Relaxed structures from a DFT study of cyclo[CH2CH2CH2CH2CH2CH2] adsorbed on Si-terminated Mo5Si3(110)

They can include metastable forms and reference structures, such as a clean host or a free molecule. Learned potentials proposed many of the starting structures, and made any amorphous part.

A slab (C6H12Mo30Si24), relaxed in rev-vdW-DF2 with the first 21 atoms held:
72
Lattice="10.0396 0 0 -0.743 10.012 0 0 0 25" pbc="T T F"
Si 9.141 0.834 6
Si 7.344 2.503 6
Si 5.547 4.172 6
Si 3.75 5.84 6
Si 1.953 7.509 6
Si 0.156 9.178 6
Mo 6.842 0.161 7.01
Mo 1.4 1.508 7.01
Mo 3.248 3.498 7.01
Mo 7.846 4.845 7.01
Mo -0.346 6.835 7.01
Mo 4.251 8.183 7.01
Si 4.121 0.834 7.129
Si 0.527 4.172 7.129
Si 6.973 7.509 7.129
Mo 8.93 2.409 8.058
Mo 5.758 2.597 8.058
Mo 5.335 5.746 8.058
Mo 2.164 5.935 8.058
Mo 1.741 9.083 8.058
Mo 8.61 9.272 8.058
Mo 5.002 0.016 9.431
Si 0.778 0.835 9.376
Si 7.466 0.834 9.373
Mo 3.24 1.653 9.43
Mo 1.408 3.354 9.433
Si 3.873 4.17 9.377
Si 7.22 4.174 9.377
Mo -0.354 4.99 9.434
Mo 7.853 6.691 9.433
Si 0.278 7.508 9.377
Si 3.628 7.511 9.379
Mo 6.092 8.327 9.432
Mo 8.95 2.428 10.72
Mo 5.742 2.581 10.725
Mo 5.35 5.765 10.726
Mo 2.145 5.913 10.721
Mo 1.757 9.099 10.725
Mo 8.592 9.255 10.721
Mo 6.844 0.161 11.725
Mo 1.399 1.509 11.734
Mo 3.245 3.495 11.735
Mo 7.845 4.847 11.736
Mo -0.351 6.832 11.735
Mo 4.253 8.185 11.743
Si 4.118 0.837 11.841
Si 6.972 7.51 11.85
Si 0.527 4.17 11.855
Si 7.349 2.505 12.747
Si 1.948 7.501 12.75
Si 9.139 0.835 12.756
Si 5.545 4.172 12.757
Si 3.744 5.837 12.756
Si 0.151 9.175 12.751
H 4.615 8.895 14.533
H 5.152 1.497 14.649
H 3.014 0.024 14.758
H 7.08 0.281 15.622
C 4.67 8.9 15.645
C 5.224 1.407 15.75
H 2.775 7.849 15.823
H 5.284 8.026 15.921
C 2.403 9.993 15.857
H 3.198 2.149 16.017
C 6.085 0.188 16.091
H 5.705 2.333 16.107
C 3.253 8.768 16.206
C 3.808 1.281 16.32
H 1.391 9.898 16.287
H 6.255 0.154 17.183
H 3.305 8.659 17.305
H 3.855 1.295 17.424

A slab (C6H12Mo30Si24), relaxed in rev-vdW-DF2 with the first 21 atoms held:
72
Lattice="10.0396 0 0 -0.743 10.012 0 0 0 25" pbc="T T F"
Si 9.141 0.834 6
Si 7.344 2.503 6
Si 5.547 4.172 6
Si 3.75 5.84 6
Si 1.953 7.509 6
Si 0.156 9.178 6
Mo 6.842 0.161 7.01
Mo 1.4 1.508 7.01
Mo 3.248 3.498 7.01
Mo 7.846 4.845 7.01
Mo -0.346 6.835 7.01
Mo 4.251 8.183 7.01
Si 4.121 0.834 7.129
Si 0.527 4.172 7.129
Si 6.973 7.509 7.129
Mo 8.93 2.409 8.058
Mo 5.758 2.597 8.058
Mo 5.335 5.746 8.058
Mo 2.164 5.935 8.058
Mo 1.741 9.083 8.058
Mo 8.61 9.272 8.058
Mo 5.002 0.017 9.432
Si 0.776 0.835 9.377
Si 7.468 0.832 9.375
Mo 3.24 1.652 9.433
Mo 1.408 3.353 9.434
Si 3.872 4.17 9.377
Si 7.221 4.174 9.377
Mo -0.354 4.989 9.433
Mo 7.854 6.69 9.431
Si 0.277 7.508 9.377
Si 3.628 7.51 9.377
Mo 6.091 8.327 9.43
Mo 8.947 2.43 10.722
Mo 5.742 2.578 10.721
Mo 5.351 5.763 10.725
Mo 2.144 5.915 10.723
Mo 1.759 9.1 10.724
Mo 8.594 9.255 10.725
Mo 6.84 0.16 11.73
Mo 1.402 1.509 11.736
Mo 3.246 3.495 11.736
Mo 7.847 4.845 11.735
Mo -0.348 6.833 11.735
Mo 4.253 8.185 11.736
Si 6.975 7.506 11.842
Si 4.121 0.834 11.85
Si 0.526 4.172 11.855
Si 9.141 0.838 12.749
Si 7.344 2.502 12.756
Si 5.546 4.167 12.751
Si 3.745 5.838 12.751
Si 1.952 7.507 12.757
Si 0.157 9.178 12.754
H 6.085 6.462 14.698
H 7.711 8.495 14.653
H 5.122 8.89 14.651
H 7.424 0.428 15.796
C 6.093 6.529 15.804
C 7.667 8.502 15.76
C 5.167 8.879 15.761
H 8.263 6.414 15.87
H 3.984 7.059 15.878
H 8.639 8.891 16.108
H 4.353 9.538 16.108
H 5.938 5.504 16.179
C 7.457 7.066 16.247
C 4.949 7.445 16.25
C 6.528 9.425 16.202
H 6.542 9.522 17.304
H 7.519 7.04 17.351
H 4.886 7.441 17.354

A slab (C6H12Mo30Si24), relaxed in rev-vdW-DF2 with the first 21 atoms held:
72
Lattice="10.0396 0 0 -0.743 10.012 0 0 0 25" pbc="T T F"
Si 9.141 0.834 6
Si 7.344 2.503 6
Si 5.547 4.172 6
Si 3.75 5.84 6
Si 1.953 7.509 6
Si 0.156 9.178 6
Mo 6.842 0.161 7.01
Mo 1.4 1.508 7.01
Mo 3.248 3.498 7.01
Mo 7.846 4.845 7.01
Mo -0.346 6.835 7.01
Mo 4.251 8.183 7.01
Si 4.121 0.834 7.129
Si 0.527 4.172 7.129
Si 6.973 7.509 7.129
Mo 8.93 2.409 8.058
Mo 5.758 2.597 8.058
Mo 5.335 5.746 8.058
Mo 2.164 5.935 8.058
Mo 1.741 9.083 8.058
Mo 8.61 9.272 8.058
Mo 5.002 0.016 9.432
Si 0.778 0.834 9.377
Si 7.466 0.833 9.374
Mo 3.24 1.653 9.431
Mo 1.409 3.354 9.433
Si 3.874 4.169 9.377
Si 7.22 4.175 9.377
Mo -0.354 4.99 9.433
Mo 7.854 6.691 9.433
Si 0.277 7.509 9.377
Si 3.629 7.512 9.379
Mo 6.092 8.327 9.434
Mo 8.951 2.431 10.715
Mo 5.744 2.581 10.726
Mo 5.351 5.764 10.726
Mo 2.144 5.913 10.717
Mo 1.757 9.098 10.726
Mo 8.594 9.256 10.725
Mo 6.843 0.162 11.728
Mo 1.403 1.509 11.735
Mo 3.246 3.493 11.734
Mo 7.847 4.85 11.735
Mo -0.351 6.834 11.735
Mo 4.253 8.185 11.744
Si 4.119 0.835 11.843
Si 6.973 7.51 11.85
Si 0.527 4.172 11.854
Si 9.145 0.845 12.746
Si 7.356 2.51 12.746
Si 3.74 5.833 12.749
Si 1.945 7.498 12.75
Si 5.547 4.172 12.759
Si 0.155 9.178 12.76
H 4.59 8.573 14.509
H 5.403 1.163 14.617
H 6.819 9.73 15.079
H 2.656 9.912 15.294
C 4.342 8.572 15.594
C 5.181 1.079 15.698
H 3.714 7.679 15.756
C 3.567 9.85 15.916
H 4.629 1.993 15.974
H 6.197 7.562 16.099
C 6.516 9.713 16.145
H 7.133 1.87 16.232
C 5.647 8.476 16.382
C 6.504 0.994 16.466
H 7.448 9.654 16.732
H 3.228 9.815 16.968
H 5.418 8.386 17.46
H 6.3 1.035 17.552

A slab (C6H12Mo30Si24), relaxed in rev-vdW-DF2 with the first 21 atoms held:
72
Lattice="10.0396 0 0 -0.743 10.012 0 0 0 25" pbc="T T F"
Si 9.141 0.834 6
Si 7.344 2.503 6
Si 5.547 4.172 6
Si 3.75 5.84 6
Si 1.953 7.509 6
Si 0.156 9.178 6
Mo 6.842 0.161 7.01
Mo 1.4 1.508 7.01
Mo 3.248 3.498 7.01
Mo 7.846 4.845 7.01
Mo -0.346 6.835 7.01
Mo 4.251 8.183 7.01
Si 4.121 0.834 7.129
Si 0.527 4.172 7.129
Si 6.973 7.509 7.129
Mo 8.93 2.409 8.058
Mo 5.758 2.597 8.058
Mo 5.335 5.746 8.058
Mo 2.164 5.935 8.058
Mo 1.741 9.083 8.058
Mo 8.61 9.272 8.058
Mo 5.003 0.017 9.433
Si 0.775 0.836 9.374
Si 7.466 0.834 9.377
Mo 3.241 1.652 9.432
Mo 1.408 3.354 9.431
Si 3.872 4.17 9.379
Si 7.222 4.173 9.377
Mo -0.354 4.99 9.431
Mo 7.853 6.691 9.433
Si 0.279 7.506 9.376
Si 3.627 7.511 9.377
Mo 6.092 8.328 9.434
Mo 8.945 2.426 10.725
Mo 5.741 2.581 10.725
Mo 5.355 5.766 10.722
Mo 2.149 5.918 10.725
Mo 1.758 9.103 10.721
Mo 8.592 9.251 10.721
Mo 6.84 0.161 11.736
Mo 1.401 1.507 11.727
Mo 3.246 3.496 11.741
Mo 7.848 4.848 11.735
Mo -0.348 6.836 11.735
Mo 4.254 8.187 11.735
Si 0.524 4.174 11.842
Si 4.121 0.835 11.851
Si 6.974 7.509 11.855
Si 9.14 0.83 12.748
Si 7.343 2.504 12.756
Si 5.549 4.176 12.757
Si 3.756 5.845 12.751
Si 1.955 7.514 12.751
Si 0.156 9.179 12.756
H 2.537 3.043 14.593
H -0.085 3.1 14.673
H 1.264 5.321 14.758
H 1.225 1.263 15.701
C 2.521 3.008 15.704
C -0.006 3.055 15.777
H 3.46 4.962 15.863
C 1.299 5.213 15.86
H 3.424 2.45 16.005
H 9.175 5.04 15.994
H 9.132 2.529 16.133
C 1.255 2.271 16.15
C 2.564 4.439 16.242
C 0.032 4.486 16.319
H 1.331 6.236 16.271
H 1.285 2.127 17.246
H 2.66 4.413 17.343
H 0.006 4.46 17.424

A slab (C6H12Mo30Si24), relaxed in rev-vdW-DF2 with the first 21 atoms held:
72
Lattice="10.0396 0 0 -0.743 10.012 0 0 0 25" pbc="T T F"
Si 9.141 0.834 6
Si 7.344 2.503 6
Si 5.547 4.172 6
Si 3.75 5.84 6
Si 1.953 7.509 6
Si 0.156 9.178 6
Mo 6.842 0.161 7.01
Mo 1.4 1.508 7.01
Mo 3.248 3.498 7.01
Mo 7.846 4.845 7.01
Mo -0.346 6.835 7.01
Mo 4.251 8.183 7.01
Si 4.121 0.834 7.129
Si 0.527 4.172 7.129
Si 6.973 7.509 7.129
Mo 8.93 2.409 8.058
Mo 5.758 2.597 8.058
Mo 5.335 5.746 8.058
Mo 2.164 5.935 8.058
Mo 1.741 9.083 8.058
Mo 8.61 9.272 8.058
Mo 5.002 0.017 9.432
Si 0.776 0.835 9.377
Si 7.466 0.832 9.379
Mo 3.24 1.653 9.433
Mo 1.409 3.354 9.434
Si 3.873 4.17 9.377
Si 7.221 4.174 9.377
Mo -0.354 4.99 9.433
Mo 7.854 6.691 9.431
Si 0.276 7.509 9.376
Si 3.628 7.51 9.374
Mo 6.092 8.327 9.431
Mo 8.949 2.431 10.721
Mo 5.743 2.579 10.726
Mo 5.351 5.763 10.725
Mo 2.144 5.916 10.721
Mo 1.758 9.101 10.722
Mo 8.594 9.256 10.726
Mo 6.841 0.158 11.743
Mo 1.405 1.511 11.735
Mo 3.249 3.497 11.736
Mo 7.848 4.849 11.736
Mo -0.345 6.835 11.735
Mo 4.25 8.183 11.725
Si 4.121 0.834 11.85
Si 6.975 7.507 11.843
Si 0.527 4.173 11.855
Si 9.146 0.843 12.75
Si 3.745 5.839 12.748
Si 7.35 2.506 12.756
Si 5.548 4.172 12.758
Si 1.954 7.509 12.756
Si 0.16 9.18 12.752
H 5.685 9.511 14.539
H 5.905 6.9 14.69
H 8.034 8.388 14.792
H 3.964 8.117 15.635
C 5.623 9.521 15.65
H 8.253 0.574 15.828
C 5.827 7.004 15.79
H 5.745 0.382 15.911
C 7.896 8.445 15.89
H 7.855 6.279 16.081
C 4.955 8.222 16.109
H 5.349 6.08 16.157
C 7.035 9.668 16.219
H 8.904 8.552 16.324
C 7.238 7.147 16.367
H 4.779 8.27 17.2
H 6.976 9.79 17.316
H 7.184 7.15 17.471
